Relaxed structures from a DFT study of these cases:
- tetrakis(dimethylamido)hafnium adsorbed on a full inhibitor layer of aniline (bound by aniline → aniline*; 1.8 per nm²) on bare Pt(111)
- the reaction [C6H6N]H* + Hf(NMe2)4 → [C6H6N]Hf(NMe2)3* + HNMe2 (Hf(NMe2)4 = tetrakis(dimethylamido)hafnium) at a full inhibitor layer of aniline (bound by aniline → aniline*; 1.8 per nm²) on bare Pt(111)
- the reaction Hf(NMe2)4 → C8H23HfN4* + H* (by C-H scission; Hf(NMe2)4 = tetrakis(dimethylamido)hafnium) at a full inhibitor layer of aniline (bound by aniline → aniline*; 1.8 per nm²) on bare Pt(111)
- the reaction Hf(NMe2)4 → Hf(NMe2)3* + NMe2* (Hf(NMe2)4 = tetrakis(dimethylamido)hafnium) at a full inhibitor layer of aniline (bound by aniline → aniline*; 1.8 per nm²) on bare Pt(111)
- tetrakis(dimethylamido)hafnium adsorbed on a full inhibitor layer of aniline (bound by aniline → aniline*; 1.8 per nm²), less one molecule per cell, on bare Pt(111)
- the reaction Hf(NMe2)4 → C8H23HfN4* + H* (by C-H scission; Hf(NMe2)4 = tetrakis(dimethylamido)hafnium) at a full inhibitor layer of aniline (bound by aniline → aniline*; 1.8 per nm²), less one molecule per cell, on bare Pt(111)

They can include metastable forms and reference structures, such as a clean host or a free molecule. Learned potentials proposed many of the starting structures, and made any amorphous part.

A slab (C26H45HfN7Pt100), relaxed in r2SCAN+rVV10 with the first 50 atoms held:
179
Lattice="13.878 0 0 -6.939 12.0187 0 0 0 27.5" pbc="T T F"
Pt 0 1.602 6
Pt 2.776 1.602 6
Pt 5.551 1.602 6
Pt 8.327 1.602 6
Pt 11.102 1.602 6
Pt -1.388 4.006 6
Pt 1.388 4.006 6
Pt 4.163 4.006 6
Pt 6.939 4.006 6
Pt 9.715 4.006 6
Pt -2.776 6.41 6
Pt 0 6.41 6
Pt 2.776 6.41 6
Pt 5.551 6.41 6
Pt 8.327 6.41 6
Pt -4.163 8.814 6
Pt -1.388 8.814 6
Pt 1.388 8.814 6
Pt 4.163 8.814 6
Pt 6.939 8.814 6
Pt -5.551 11.217 6
Pt -2.776 11.217 6
Pt 0 11.217 6
Pt 2.776 11.217 6
Pt 5.551 11.217 6
Pt 1.388 0.801 8.266
Pt 4.163 0.801 8.266
Pt 6.939 0.801 8.266
Pt 9.715 0.801 8.266
Pt 12.49 0.801 8.266
Pt 0 3.205 8.266
Pt 2.776 3.205 8.266
Pt 5.551 3.205 8.266
Pt 8.327 3.205 8.266
Pt 11.102 3.205 8.266
Pt -1.388 5.609 8.266
Pt 1.388 5.609 8.266
Pt 4.163 5.609 8.266
Pt 6.939 5.609 8.266
Pt 9.715 5.609 8.266
Pt -2.776 8.012 8.266
Pt 0 8.012 8.266
Pt 2.776 8.012 8.266
Pt 5.551 8.012 8.266
Pt 8.327 8.012 8.266
Pt -4.163 10.416 8.266
Pt -1.388 10.416 8.266
Pt 1.388 10.416 8.266
Pt 4.163 10.416 8.266
Pt 6.939 10.416 8.266
Pt 11.122 0.015 10.544
Pt 6.958 2.346 10.501
Pt -1.373 2.416 10.476
Pt 1.42 2.36 10.512
Pt 9.736 2.471 10.526
Pt 0.021 4.813 10.512
Pt 2.818 4.77 10.527
Pt 5.528 4.779 10.502
Pt 8.34 4.834 10.511
Pt 1.374 7.179 10.516
Pt 6.951 7.199 10.496
Pt 4.156 7.251 10.498
Pt -5.516 9.588 10.519
Pt -0.012 9.597 10.468
Pt 2.79 9.628 10.507
Pt 5.541 9.63 10.537
Pt -1.366 12.007 10.545
Pt 1.462 11.998 10.534
Pt 6.914 11.99 10.537
Pt 2.79 0.002 10.559
Pt 4.195 2.363 10.555
Pt -2.771 4.848 10.572
Pt -4.139 7.22 10.561
Pt -1.398 7.184 10.608
Pt -2.792 9.645 10.597
Pt 1.391 3.98 12.745
Pt 6.944 3.961 12.675
Pt 5.477 6.37 12.739
Pt 1.403 8.794 12.718
Pt 6.869 8.854 12.727
Pt -5.577 11.158 12.748
Pt -0.016 1.621 12.805
Pt 8.451 1.57 12.787
Pt 11.134 1.658 12.78
Pt -1.332 3.97 12.771
Pt 2.812 6.352 12.771
Pt 8.179 6.417 12.823
Pt -1.327 8.855 12.79
Pt 0.12 11.15 12.758
Pt 5.726 1.526 12.883
Pt 2.712 1.566 12.884
Pt 4.176 3.921 12.938
Pt 9.705 4.024 12.91
Pt 0.122 6.402 12.945
Pt 4.126 8.752 12.884
Pt 2.854 11.184 12.937
Pt -2.643 6.4 12.981
Pt -4.135 8.764 12.959
Pt -2.745 11.205 12.957
Pt 5.585 11.301 12.978
C 4.302 0.013 14.925
C 5.515 0.847 14.928
C 3.012 2.2 14.928
C 5.479 2.272 14.916
C 4.225 3.041 14.877
C 9.485 4.854 14.85
C 8.29 5.71 14.851
C 8.356 7.134 14.869
C -4.257 7.879 14.894
C 3.679 9.222 14.924
C 3.527 10.705 14.875
C -3.065 7.015 15.012
C 4.814 11.423 15.027
C 3.062 0.781 15.079
H -1.924 4.012 15.13
H 7.35 5.235 15.122
C -3.134 5.585 15.07
N 0.202 6.358 15.101
H 7.46 7.689 15.127
H 2.744 8.694 15.092
H 6.438 0.363 15.234
H 11.671 0.48 15.172
H 6.378 2.801 15.217
H 4.265 6.748 15.229
H 2.11 2.679 15.293
H 1.043 4.455 15.276
H -0.711 5.895 15.285
H -0.363 8.39 15.273
H -5.036 11.186 15.28
H 1.108 0.606 15.38
H 4.201 3.907 15.543
H 9.399 3.968 15.478
H 2.191 5.787 15.494
H -2.195 7.479 15.457
H 2.697 11.106 15.468
N 1.973 0.128 15.616
H -4.252 8.74 15.567
H -2.584 11.157 15.576
N -2.101 4.859 15.7
C 1.179 5.446 15.714
C 4.784 8.642 15.655
C 0.219 7.644 15.817
C 5.859 10.785 15.757
N 4.741 7.308 15.937
H 1.243 8.004 15.894
C 5.834 9.45 16.104
H 6.688 11.39 16.093
H 5.615 6.893 16.224
H -0.289 2.498 16.282
H 9.401 1.816 16.366
H 6.648 9.015 16.674
H 1.02 5.403 16.802
H -0.179 7.502 16.832
H 11.029 1.646 17.04
C 9.996 1.912 17.291
C 0.03 2.358 17.324
H 7.897 3.578 17.343
H 1.116 2.525 17.359
H -0.141 1.303 17.589
H 9.691 6.476 17.56
Hf -2.27 4.394 17.726
N 9.927 3.254 17.846
H 9.633 1.157 18.004
H -3.287 7.929 17.999
N -0.676 3.253 18.213
C 8.576 3.609 18.212
C -3.612 6.946 18.37
H 8.537 4.615 18.634
N -2.484 6.119 18.755
H 8.166 2.917 18.962
H 9.575 7.113 19.209
H -1.305 7.707 19.492
C -0.295 3.075 19.599
H 0.756 3.346 19.774
C -1.692 6.725 19.802
H -0.429 2.033 19.925
H -0.834 6.097 20.051
H -0.909 3.702 20.255
H -2.279 6.88 20.718

A slab (C26H45HfN7Pt100), relaxed in r2SCAN+rVV10 with the first 50 atoms held:
179
Lattice="13.878 0 0 -6.939 12.0187 0 0 0 27.5" pbc="T T F"
Pt 0 1.602 6
Pt 2.776 1.602 6
Pt 5.551 1.602 6
Pt 8.327 1.602 6
Pt 11.102 1.602 6
Pt -1.388 4.006 6
Pt 1.388 4.006 6
Pt 4.163 4.006 6
Pt 6.939 4.006 6
Pt 9.715 4.006 6
Pt -2.776 6.41 6
Pt 0 6.41 6
Pt 2.776 6.41 6
Pt 5.551 6.41 6
Pt 8.327 6.41 6
Pt -4.163 8.814 6
Pt -1.388 8.814 6
Pt 1.388 8.814 6
Pt 4.163 8.814 6
Pt 6.939 8.814 6
Pt -5.551 11.217 6
Pt -2.776 11.217 6
Pt 0 11.217 6
Pt 2.776 11.217 6
Pt 5.551 11.217 6
Pt 1.388 0.801 8.266
Pt 4.163 0.801 8.266
Pt 6.939 0.801 8.266
Pt 9.715 0.801 8.266
Pt 12.49 0.801 8.266
Pt 0 3.205 8.266
Pt 2.776 3.205 8.266
Pt 5.551 3.205 8.266
Pt 8.327 3.205 8.266
Pt 11.102 3.205 8.266
Pt -1.388 5.609 8.266
Pt 1.388 5.609 8.266
Pt 4.163 5.609 8.266
Pt 6.939 5.609 8.266
Pt 9.715 5.609 8.266
Pt -2.776 8.012 8.266
Pt 0 8.012 8.266
Pt 2.776 8.012 8.266
Pt 5.551 8.012 8.266
Pt 8.327 8.012 8.266
Pt -4.163 10.416 8.266
Pt -1.388 10.416 8.266
Pt 1.388 10.416 8.266
Pt 4.163 10.416 8.266
Pt 6.939 10.416 8.266
Pt 11.076 0.013 10.534
Pt -1.362 2.392 10.478
Pt 1.43 2.356 10.521
Pt 6.955 2.381 10.493
Pt 9.752 2.488 10.526
Pt 0.033 4.779 10.467
Pt 2.806 4.752 10.51
Pt 5.517 4.788 10.521
Pt 8.348 4.844 10.535
Pt -1.406 7.201 10.521
Pt 1.391 7.209 10.493
Pt 4.156 7.242 10.524
Pt 6.951 7.191 10.53
Pt -5.526 9.607 10.536
Pt 0.005 9.603 10.5
Pt 5.53 9.605 10.509
Pt -6.917 12.001 10.482
Pt 2.832 0.001 10.574
Pt 4.209 2.351 10.558
Pt -2.762 4.85 10.565
Pt -4.161 7.232 10.557
Pt 2.765 9.629 10.562
Pt -2.796 9.662 10.587
Pt -1.32 11.993 10.609
Pt 1.42 12.013 10.564
Pt 8.444 1.7 12.742
Pt 6.937 4.004 12.695
Pt 2.772 6.296 12.733
Pt -1.388 8.806 12.731
Pt 5.617 11.257 12.744
Pt -0.004 1.591 12.826
Pt 11.175 1.689 12.81
Pt -1.313 3.964 12.757
Pt 1.376 3.961 12.798
Pt 0.039 6.3 12.78
Pt 5.457 6.392 12.78
Pt 1.354 8.65 12.816
Pt 6.881 8.863 12.755
Pt -5.551 11.196 12.797
Pt 5.738 1.523 12.881
Pt 2.708 1.564 12.882
Pt 4.135 3.905 12.941
Pt -2.679 6.421 12.9
Pt 8.177 6.433 12.893
Pt -4.161 8.804 12.942
Pt 4.131 8.832 12.913
Pt 0.133 11.058 12.928
Pt 2.882 11.353 12.921
Pt 9.752 4.074 12.967
Pt -2.731 11.241 13.042
C 5.654 0.968 14.923
C 3.005 1.972 14.907
C 5.443 2.376 14.911
C 4.116 2.983 14.862
C 9.642 4.911 14.926
C 8.424 5.741 14.93
C -2.956 7.107 14.936
C 8.451 7.166 14.924
C -4.176 7.938 14.883
C 1.08 9.037 14.903
C 3.585 9.289 14.932
C 0.838 10.499 14.874
C 3.35 10.745 14.942
C 2.05 11.316 14.953
C -2.397 11.997 14.997
C -2.995 5.685 15.078
C 2.383 8.494 15.142
H 0.131 1.06 15.247
H 6.279 3.012 15.182
H 7.505 5.254 15.24
H 7.555 7.694 15.234
H 6.047 11.033 15.155
H 8.887 0.326 15.285
H 6.627 0.641 15.263
H 2.087 2.385 15.311
H -1.854 4.066 15.298
H -2.057 7.6 15.297
H 0.254 8.433 15.271
H 4.162 11.362 15.291
H -1.037 5.488 15.418
H 3.39 6.783 15.431
C 3.317 0.644 15.453
H 11.767 1.375 15.476
H 3.979 3.838 15.529
H 1.725 6.632 15.501
H -4.158 8.81 15.542
H 4.44 8.963 15.523
H 0.028 10.803 15.537
H 9.594 4.04 15.581
N -1.917 5.028 15.634
H -2.144 11.127 15.61
N 2.515 7.246 15.66
H 0.347 3.461 16.031
H 1.749 4.503 15.966
H 7.586 10.84 15.955
C 6.604 11.301 16.065
N -0.196 0.749 16.184
N 2.567 0.126 16.394
C 12.365 1.38 16.399
H -1.388 2.417 16.72
C 1.002 4.075 16.656
H -4.035 11.223 16.665
H 6.095 10.913 16.948
H 0.399 4.899 17.065
H 11.843 0.849 17.196
N 1.626 3.311 17.716
H 4.371 1.601 17.776
Hf 1.394 1.304 17.884
H 3.278 4.619 17.904
C 2.486 4.161 18.518
H 4.861 0.128 18.633
C 4.32 1.083 18.737
H 1.916 4.985 18.97
H 7.262 10.821 19.071
N -0.069 0.865 19.227
N 2.947 0.9 19.172
H 2.955 3.586 19.315
H 5.554 11.221 19.333
H 4.881 1.691 19.462
C 6.586 11.514 19.586
H 11.903 1.637 19.734
H -0.658 2.824 19.68
C -0.906 1.796 19.951
C 2.915 0.373 20.52
H -3.545 11.402 20.589
H 6.712 11.341 20.666
H 1.888 0.284 20.871
H -0.779 1.691 21.039
H 3.455 1.033 21.216

A slab (C24H38HfN6Pt100), relaxed in r2SCAN+rVV10 with the first 50 atoms held:
169
Lattice="13.878 0 0 -6.939 12.0187 0 0 0 27.5" pbc="T T F"
Pt 0 1.602 6
Pt 2.776 1.602 6
Pt 5.551 1.602 6
Pt 8.327 1.602 6
Pt 11.102 1.602 6
Pt -1.388 4.006 6
Pt 1.388 4.006 6
Pt 4.163 4.006 6
Pt 6.939 4.006 6
Pt 9.715 4.006 6
Pt -2.776 6.41 6
Pt 0 6.41 6
Pt 2.776 6.41 6
Pt 5.551 6.41 6
Pt 8.327 6.41 6
Pt -4.163 8.814 6
Pt -1.388 8.814 6
Pt 1.388 8.814 6
Pt 4.163 8.814 6
Pt 6.939 8.814 6
Pt -5.551 11.217 6
Pt -2.776 11.217 6
Pt 0 11.217 6
Pt 2.776 11.217 6
Pt 5.551 11.217 6
Pt 1.388 0.801 8.266
Pt 4.163 0.801 8.266
Pt 6.939 0.801 8.266
Pt 9.715 0.801 8.266
Pt 12.49 0.801 8.266
Pt 0 3.205 8.266
Pt 2.776 3.205 8.266
Pt 5.551 3.205 8.266
Pt 8.327 3.205 8.266
Pt 11.102 3.205 8.266
Pt -1.388 5.609 8.266
Pt 1.388 5.609 8.266
Pt 4.163 5.609 8.266
Pt 6.939 5.609 8.266
Pt 9.715 5.609 8.266
Pt -2.776 8.012 8.266
Pt 0 8.012 8.266
Pt 2.776 8.012 8.266
Pt 5.551 8.012 8.266
Pt 8.327 8.012 8.266
Pt -4.163 10.416 8.266
Pt -1.388 10.416 8.266
Pt 1.388 10.416 8.266
Pt 4.163 10.416 8.266
Pt 6.939 10.416 8.266
Pt 11.08 0.011 10.537
Pt -1.368 2.392 10.477
Pt 1.426 2.357 10.526
Pt 6.952 2.382 10.494
Pt 9.748 2.485 10.527
Pt 0.03 4.779 10.467
Pt 2.803 4.755 10.505
Pt 5.52 4.794 10.516
Pt 8.347 4.845 10.533
Pt -1.406 7.2 10.519
Pt 1.388 7.211 10.491
Pt 4.156 7.243 10.521
Pt 6.954 7.195 10.533
Pt -5.526 9.605 10.54
Pt 0.003 9.606 10.5
Pt 5.532 9.606 10.514
Pt -6.926 12 10.484
Pt 2.821 0.002 10.575
Pt 4.206 2.352 10.553
Pt -2.765 4.847 10.562
Pt -4.16 7.231 10.557
Pt 2.764 9.629 10.558
Pt -2.799 9.663 10.585
Pt -1.323 11.995 10.607
Pt 1.419 12.014 10.56
Pt 8.435 1.698 12.745
Pt 6.937 4.007 12.693
Pt 2.77 6.302 12.724
Pt -1.393 8.803 12.729
Pt -0.017 1.589 12.819
Pt 11.169 1.684 12.816
Pt -1.319 3.963 12.756
Pt 1.369 3.969 12.795
Pt 0.036 6.302 12.781
Pt 5.46 6.401 12.78
Pt 1.349 8.654 12.816
Pt 6.876 8.862 12.768
Pt -5.571 11.189 12.798
Pt 5.614 11.257 12.77
Pt 5.728 1.528 12.883
Pt 2.7 1.572 12.881
Pt 4.144 3.924 12.912
Pt -2.68 6.414 12.895
Pt 8.18 6.432 12.897
Pt 4.129 8.833 12.908
Pt 0.118 11.066 12.928
Pt 2.868 11.348 12.904
Pt 9.748 4.068 12.962
Pt -4.16 8.795 12.952
Pt -2.743 11.234 13.015
C 5.576 0.978 14.928
C 2.988 2.114 14.913
C 5.432 2.394 14.909
C 4.133 3.059 14.854
C 9.635 4.888 14.928
C 8.425 5.728 14.932
C -2.94 7.067 14.936
C 8.466 7.153 14.933
C -4.153 7.912 14.89
C 1.061 9.044 14.904
C 3.567 9.283 14.92
C 0.828 10.507 14.874
C 3.34 10.738 14.918
C 2.044 11.318 14.944
C 4.427 0.04 14.97
C -2.996 5.647 15.091
C 2.361 8.492 15.128
H 6.294 2.99 15.191
H 7.501 5.25 15.24
H 7.576 7.69 15.244
H 4.167 11.354 15.229
H 8.889 0.331 15.271
H 6.527 0.605 15.278
C 3.17 0.727 15.281
H 2.059 2.551 15.263
H -1.889 4.004 15.344
H -2.037 7.55 15.299
H 0.231 8.444 15.268
H -1.036 5.416 15.423
H 3.364 6.778 15.392
H 4.036 3.934 15.502
H 1.703 6.624 15.451
H 4.42 8.958 15.517
H 0.018 10.815 15.537
H 11.699 1.369 15.611
H 9.576 4.01 15.574
N -1.927 4.978 15.644
N 2.491 7.236 15.638
H -4.121 8.774 15.56
H 6.063 11.016 15.633
H -2.339 11.189 15.608
N 2.214 0.106 15.986
H -4.605 11.114 15.963
H 0.207 3.251 16.167
H 1.525 4.404 16.334
C 11.826 1.308 16.708
C 6.074 11.184 16.723
C 0.792 3.815 16.91
N 13.016 0.58 17.077
H 10.924 0.84 17.128
H 11.882 2.327 17.098
H 6.986 10.693 17.102
H 5.233 10.652 17.189
H 0.103 4.51 17.408
Hf 1.038 0.97 17.535
N 1.435 2.923 17.857
H 3.029 4.214 18.352
H 3.484 0.685 18.793
C 2.222 3.642 18.832
N -5.37 11.894 19.14
H 1.607 4.358 19.395
H -3.444 11.046 19.405
H 2.673 2.953 19.548
C -3.964 12.012 19.479
H 6.757 10.898 19.699
H -5.635 9.957 19.939
C -6.073 10.965 19.994
H 3.124 0.379 20.497
H -6.038 11.278 21.046

A slab (C20H38HfN6Pt100), relaxed in r2SCAN+rVV10 with the first 50 atoms held:
165
Lattice="13.878 0 0 -6.939 12.0187 0 0 0 27.5" pbc="T T F"
Pt 0 1.602 6
Pt 2.776 1.602 6
Pt 5.551 1.602 6
Pt 8.327 1.602 6
Pt 11.102 1.602 6
Pt -1.388 4.006 6
Pt 1.388 4.006 6
Pt 4.163 4.006 6
Pt 6.939 4.006 6
Pt 9.715 4.006 6
Pt -2.776 6.41 6
Pt 0 6.41 6
Pt 2.776 6.41 6
Pt 5.551 6.41 6
Pt 8.327 6.41 6
Pt -4.163 8.814 6
Pt -1.388 8.814 6
Pt 1.388 8.814 6
Pt 4.163 8.814 6
Pt 6.939 8.814 6
Pt -5.551 11.217 6
Pt -2.776 11.217 6
Pt 0 11.217 6
Pt 2.776 11.217 6
Pt 5.551 11.217 6
Pt 1.388 0.801 8.266
Pt 4.163 0.801 8.266
Pt 6.939 0.801 8.266
Pt 9.715 0.801 8.266
Pt 12.49 0.801 8.266
Pt 0 3.205 8.266
Pt 2.776 3.205 8.266
Pt 5.551 3.205 8.266
Pt 8.327 3.205 8.266
Pt 11.102 3.205 8.266
Pt -1.388 5.609 8.266
Pt 1.388 5.609 8.266
Pt 4.163 5.609 8.266
Pt 6.939 5.609 8.266
Pt 9.715 5.609 8.266
Pt -2.776 8.012 8.266
Pt 0 8.012 8.266
Pt 2.776 8.012 8.266
Pt 5.551 8.012 8.266
Pt 8.327 8.012 8.266
Pt -4.163 10.416 8.266
Pt -1.388 10.416 8.266
Pt 1.388 10.416 8.266
Pt 4.163 10.416 8.266
Pt 6.939 10.416 8.266
Pt 0.052 -0.001 10.542
Pt 11.085 0.01 10.529
Pt -1.336 2.371 10.519
Pt 1.415 2.352 10.532
Pt 4.173 2.36 10.49
Pt 6.947 2.382 10.462
Pt 9.736 2.464 10.535
Pt -2.781 4.83 10.547
Pt 0.015 4.789 10.468
Pt 2.788 4.794 10.451
Pt 5.545 4.807 10.482
Pt 8.339 4.831 10.543
Pt -1.416 7.204 10.519
Pt 1.384 7.228 10.498
Pt 6.956 7.212 10.519
Pt 4.163 7.256 10.512
Pt 0.002 9.595 10.523
Pt 5.541 9.619 10.503
Pt -4.17 7.23 10.556
Pt -5.522 9.628 10.554
Pt -2.808 9.637 10.648
Pt 2.768 9.638 10.559
Pt -1.348 11.936 10.607
Pt -4.11 11.994 10.59
Pt 1.401 12.006 10.558
Pt 5.59 1.581 12.732
Pt 6.868 3.942 12.726
Pt -1.336 3.993 12.737
Pt 1.442 3.986 12.731
Pt 2.778 6.328 12.715
Pt 6.91 8.869 12.744
Pt 5.649 11.26 12.739
Pt 8.334 1.655 12.753
Pt 11.159 1.681 12.778
Pt 4.16 3.971 12.772
Pt 0.033 6.323 12.771
Pt 5.456 6.395 12.769
Pt 1.347 8.689 12.826
Pt -1.39 8.796 12.774
Pt 2.828 1.607 12.878
Pt -2.691 6.398 12.88
Pt 8.147 6.364 12.855
Pt 4.148 8.825 12.895
Pt -5.496 11.202 12.93
Pt 2.88 11.339 12.899
Pt 0.068 1.624 12.979
Pt 9.721 4.029 12.964
Pt -4.16 8.727 12.996
Pt 0.087 11.129 12.98
Pt -2.727 11.237 13.147
C 8.248 5.596 14.885
C -3.053 6.817 14.934
C 8.35 7.015 14.892
C -4.239 7.718 14.87
C 1.098 9.083 14.906
C 3.611 9.256 14.915
C 0.905 10.553 14.89
C 3.424 10.717 14.92
C 2.143 11.333 14.943
C 9.429 4.716 14.965
H 4.998 1.662 15.112
N 0.165 1.793 15.082
H -0.554 3.772 15.073
H 7.294 5.148 15.147
C 2.386 8.494 15.126
H 6.245 0.432 15.241
H 1.189 3.639 15.151
H 7.476 7.583 15.192
H 4.275 11.301 15.238
N -2.713 11.71 15.22
H 9.006 0.344 15.28
Hf 2.124 0.629 15.325
H 11.93 1.657 15.272
H 3.235 3.606 15.322
C 10.639 5.442 15.312
H 0.255 8.506 15.283
H 7.903 9.742 15.258
H 3.353 6.758 15.425
H -2.167 7.283 15.365
H 12.836 0.145 15.506
C 0.264 3.185 15.51
H 1.684 6.641 15.461
H 4.458 8.906 15.505
C 5.243 0.701 15.572
H 9.267 3.814 15.555
N 2.484 7.239 15.636
H -4.193 8.536 15.581
H 0.141 10.883 15.589
C 12.851 1.216 15.696
H -1.704 9.873 15.655
C -2.502 10.515 16.043
H 11.547 3.833 16.129
N -2.333 4.841 16.094
H -3.419 9.937 16.086
H -1.423 5.268 16.176
H 6.523 9.981 16.334
C 7.626 10.015 16.279
C 3.348 3.353 16.382
H 0.244 3.234 16.61
H 4.422 3.446 16.616
N -5.755 11.331 16.604
H 5.251 0.834 16.659
N 2.872 2.016 16.667
H 12.871 1.388 16.78
H 2.822 4.115 16.982
H 8.002 9.251 16.981
H -2.253 10.816 17.069
C -6.228 11.703 17.924
C 3.235 1.653 18.024
H 6.569 11.518 18.013
H 0.882 0.74 18.135
H 3.096 0.586 18.209
H 4.291 1.889 18.226
H -5.739 11.114 18.715
H 2.644 2.204 18.773

A slab (C20H38HfN6Pt100), relaxed in r2SCAN+rVV10 with the first 50 atoms held:
165
Lattice="13.878 0 0 -6.939 12.0187 0 0 0 27.5" pbc="T T F"
Pt 0 1.602 6
Pt 2.776 1.602 6
Pt 5.551 1.602 6
Pt 8.327 1.602 6
Pt 11.102 1.602 6
Pt -1.388 4.006 6
Pt 1.388 4.006 6
Pt 4.163 4.006 6
Pt 6.939 4.006 6
Pt 9.715 4.006 6
Pt -2.776 6.41 6
Pt 0 6.41 6
Pt 2.776 6.41 6
Pt 5.551 6.41 6
Pt 8.327 6.41 6
Pt -4.163 8.814 6
Pt -1.388 8.814 6
Pt 1.388 8.814 6
Pt 4.163 8.814 6
Pt 6.939 8.814 6
Pt -5.551 11.217 6
Pt -2.776 11.217 6
Pt 0 11.217 6
Pt 2.776 11.217 6
Pt 5.551 11.217 6
Pt 1.388 0.801 8.266
Pt 4.163 0.801 8.266
Pt 6.939 0.801 8.266
Pt 9.715 0.801 8.266
Pt 12.49 0.801 8.266
Pt 0 3.205 8.266
Pt 2.776 3.205 8.266
Pt 5.551 3.205 8.266
Pt 8.327 3.205 8.266
Pt 11.102 3.205 8.266
Pt -1.388 5.609 8.266
Pt 1.388 5.609 8.266
Pt 4.163 5.609 8.266
Pt 6.939 5.609 8.266
Pt 9.715 5.609 8.266
Pt -2.776 8.012 8.266
Pt 0 8.012 8.266
Pt 2.776 8.012 8.266
Pt 5.551 8.012 8.266
Pt 8.327 8.012 8.266
Pt -4.163 10.416 8.266
Pt -1.388 10.416 8.266
Pt 1.388 10.416 8.266
Pt 4.163 10.416 8.266
Pt 6.939 10.416 8.266
Pt 0.051 0 10.531
Pt 11.084 0.016 10.526
Pt -1.332 2.374 10.523
Pt 1.418 2.35 10.536
Pt 4.175 2.357 10.495
Pt 6.95 2.381 10.463
Pt 9.741 2.471 10.539
Pt 0.017 4.789 10.471
Pt 2.788 4.79 10.453
Pt 5.544 4.801 10.482
Pt 8.341 4.828 10.542
Pt -1.419 7.198 10.53
Pt 1.38 7.227 10.499
Pt 6.953 7.208 10.513
Pt 4.159 7.252 10.511
Pt -5.525 9.626 10.538
Pt 0.005 9.597 10.522
Pt 5.535 9.618 10.498
Pt -2.778 4.834 10.559
Pt -4.17 7.225 10.554
Pt -2.805 9.633 10.634
Pt 2.767 9.639 10.559
Pt -1.342 11.938 10.61
Pt -4.104 11.994 10.591
Pt 1.406 12.01 10.559
Pt 5.601 1.586 12.739
Pt 6.871 3.94 12.729
Pt -1.33 3.994 12.745
Pt 1.44 3.978 12.737
Pt 2.774 6.321 12.716
Pt 6.904 8.867 12.732
Pt 5.646 11.261 12.727
Pt 8.345 1.661 12.757
Pt 11.166 1.689 12.783
Pt 4.158 3.965 12.779
Pt 0.031 6.32 12.781
Pt 5.452 6.386 12.763
Pt 8.144 6.357 12.842
Pt 1.349 8.684 12.825
Pt -1.386 8.805 12.765
Pt 2.83 1.602 12.891
Pt -2.698 6.422 12.917
Pt 4.149 8.819 12.886
Pt -5.501 11.198 12.901
Pt 2.893 11.344 12.898
Pt 0.071 1.611 12.978
Pt 9.73 4.038 12.971
Pt -4.187 8.752 12.959
Pt 0.109 11.135 12.981
Pt -2.702 11.248 13.129
C 8.27 5.613 14.883
C 8.293 7.036 14.869
C -4.339 7.811 14.86
C 1.124 9.085 14.906
C 3.635 9.25 14.911
C 0.938 10.557 14.888
C 3.454 10.71 14.917
C 2.177 11.333 14.942
C 9.492 4.796 14.951
C -3.11 6.984 14.957
H 5.02 1.617 15.133
N 0.229 1.697 15.073
H -0.444 3.688 15.079
H 7.34 5.118 15.146
H 7.386 7.559 15.148
C 2.409 8.492 15.126
H 1.299 3.517 15.181
C -3.19 5.584 15.246
H 4.304 11.292 15.239
N -2.637 11.646 15.219
H 9.045 0.341 15.287
H 6.292 0.437 15.341
Hf 2.184 0.48 15.311
H 0.281 8.513 15.29
H 6.843 10.15 15.292
H 12.833 0.088 15.418
H 12.009 1.653 15.436
H 3.755 3.218 15.414
H 3.37 6.751 15.428
H -2.244 7.493 15.375
C 0.355 3.084 15.52
H 1.7 6.643 15.471
H -4.382 8.67 15.529
H 4.484 8.898 15.498
H -1.503 9.867 15.509
C 5.265 0.671 15.617
H 9.394 3.904 15.572
N 2.503 7.238 15.637
H 0.183 10.893 15.592
C 12.933 1.124 15.724
H -2.161 3.986 15.901
N -2.213 4.992 15.965
H -1.307 5.439 15.952
H -3.196 9.772 15.977
C -2.329 10.42 15.962
C 7.191 10.142 16.331
C 3.49 3.113 16.473
N -5.546 11.014 16.505
H 0.309 3.128 16.617
H 7.451 9.104 16.589
H 5.196 0.81 16.703
N 2.723 1.909 16.721
H 2.91 4.009 16.75
H 13.057 1.167 16.816
H 6.356 10.427 16.992
H -2.065 10.669 16.997
H 4.421 3.142 17.063
C -4.938 10.758 17.799
H -4.608 9.71 17.88
H -4.065 11.391 17.968
C 2.216 1.935 18.078
H 1.471 1.158 18.247
H 1.739 2.903 18.302
H -5.644 10.936 18.624
H 3.017 1.805 18.825
